Relaxed surfaces of Ti5Cr (Cmmm)

Miller indices refer to the conventional cell with roughly a = 4.5 Å, b = 13.9 Å, c = 3.1 Å. A slab's termination, or an adsorbate's site, needn't be the most stable one. Unless it was free, the lattice is the bulk crystal's, which may come from another functional.

A (100) slab (8 Cr and 40 Ti atoms), relaxed in RPBE:
48
Lattice="6.2261 0 0 0 14.0932 0 0 0 21.5707" pbc="T T F"
Ti 0 5.268 7.252
Ti 3.113 5.268 7.252
Ti 0 8.825 7.252
Ti 3.113 8.825 7.252
Ti 1.557 2.766 7.382
Ti 4.67 2.766 7.382
Ti 1.557 11.327 7.382
Ti 4.67 11.327 7.382
Ti 0 0 7.551
Ti 3.113 0 7.551
Cr 1.557 7.047 8.001
Cr 4.67 7.047 8.001
Cr 1.557 0 9.39
Cr 4.67 0 9.39
Ti 0 2.125 9.499
Ti 3.113 2.125 9.499
Ti 0 11.969 9.499
Ti 3.113 11.969 9.499
Ti 1.557 4.63 9.563
Ti 4.67 4.63 9.563
Ti 1.557 9.464 9.563
Ti 4.67 9.464 9.563
Ti 0 7.047 9.967
Ti 3.113 7.047 9.967
Ti 0 0 11.604
Ti 3.113 0 11.604
Ti 1.557 2.417 12.008
Ti 4.67 2.417 12.008
Ti 1.557 11.676 12.008
Ti 4.67 11.676 12.008
Ti 0 4.922 12.072
Ti 3.113 4.922 12.072
Ti 0 9.171 12.072
Ti 3.113 9.171 12.072
Cr 1.557 7.047 12.181
Cr 4.67 7.047 12.181
Cr 1.557 0 13.57
Cr 4.67 0 13.57
Ti 0 7.047 14.02
Ti 3.113 7.047 14.02
Ti 1.557 4.28 14.189
Ti 4.67 4.28 14.189
Ti 1.557 9.813 14.189
Ti 4.67 9.813 14.189
Ti 0 1.778 14.318
Ti 3.113 1.778 14.318
Ti 0 12.315 14.318
Ti 3.113 12.315 14.318

A (100) slab with OH added as an adsorbate (8 Cr, 1 H, 1 O and 40 Ti atoms), relaxed in RPBE with the first 24 atoms held:
50
Lattice="6.2261 0 0 0 14.0932 0 0 0 21.5707" pbc="T T F"
Ti 0 5.268 6.002
Ti 3.113 5.268 6.002
Ti 0 8.825 6.002
Ti 3.113 8.825 6.002
Ti 1.557 2.766 6.132
Ti 4.67 2.766 6.132
Ti 1.557 11.327 6.132
Ti 4.67 11.327 6.132
Ti 0 0 6.301
Ti 3.113 0 6.301
Cr 1.557 7.047 6.751
Cr 4.67 7.047 6.751
Cr 1.557 0 8.14
Cr 4.67 0 8.14
Ti 0 2.125 8.249
Ti 3.113 2.125 8.249
Ti 0 11.969 8.249
Ti 3.113 11.969 8.249
Ti 1.557 4.63 8.313
Ti 4.67 4.63 8.313
Ti 1.557 9.464 8.313
Ti 4.67 9.464 8.313
Ti 0 7.047 8.717
Ti 3.113 7.047 8.717
Ti 0 0.011 10.346
Ti 3.113 14.088 10.367
Ti 1.56 11.662 10.747
Ti 4.667 11.661 10.747
Ti 1.566 2.44 10.803
Ti 4.661 2.44 10.803
Ti 0 4.947 10.805
Ti 3.113 4.937 10.832
Ti 0 9.161 10.832
Ti 3.113 9.171 10.796
Cr 1.555 7.044 10.939
Cr 4.671 7.044 10.939
Cr 1.541 13.938 12.318
Cr 4.685 13.938 12.317
Ti 0 7.005 12.806
Ti 3.113 7.1 12.768
Ti 0 1.671 12.946
Ti 1.575 9.755 12.947
Ti 4.651 9.755 12.947
Ti 3.113 1.679 13.016
Ti 1.561 4.339 12.985
Ti 4.665 4.34 12.983
Ti 3.113 12.271 13.133
Ti 0 12.235 13.162
O 3.113 3.532 14.197
H 3.115 3.538 15.17

A (100) slab with OH added as an adsorbate (8 Cr, 1 H, 1 O and 40 Ti atoms), relaxed in RPBE with the first 24 atoms held:
50
Lattice="6.2261 0 0 0 14.0932 0 0 0 21.5707" pbc="T T F"
Ti 0 5.268 6.002
Ti 3.113 5.268 6.002
Ti 0 8.825 6.002
Ti 3.113 8.825 6.002
Ti 1.557 2.766 6.132
Ti 4.67 2.766 6.132
Ti 1.557 11.327 6.132
Ti 4.67 11.327 6.132
Ti 0 0 6.301
Ti 3.113 0 6.301
Cr 1.557 7.047 6.751
Cr 4.67 7.047 6.751
Cr 1.557 0 8.14
Cr 4.67 0 8.14
Ti 0 2.125 8.249
Ti 3.113 2.125 8.249
Ti 0 11.969 8.249
Ti 3.113 11.969 8.249
Ti 1.557 4.63 8.313
Ti 4.67 4.63 8.313
Ti 1.557 9.464 8.313
Ti 4.67 9.464 8.313
Ti 0 7.047 8.717
Ti 3.113 7.047 8.717
Ti 0 0.003 10.352
Ti 3.113 0.003 10.359
Ti 1.583 2.44 10.82
Ti 4.643 2.44 10.82
Ti 0 4.914 10.785
Ti 3.113 4.95 10.78
Ti 0 9.135 10.822
Ti 3.113 9.157 10.823
Ti 1.55 11.662 10.752
Ti 4.676 11.662 10.752
Cr 1.554 7.016 10.963
Cr 4.672 7.016 10.963
Cr 1.571 14.012 12.318
Cr 4.655 14.012 12.318
Ti 3.113 7.066 12.784
Ti 0 7.049 12.875
Ti 1.541 9.778 12.947
Ti 4.685 9.778 12.947
Ti 0 1.673 12.956
Ti 1.579 4.465 12.98
Ti 4.647 4.465 12.98
Ti 3.113 1.732 13.079
Ti 0 12.282 13.102
Ti 3.113 12.26 13.112
O 0 5.214 14.192
H 0 5.26 15.165
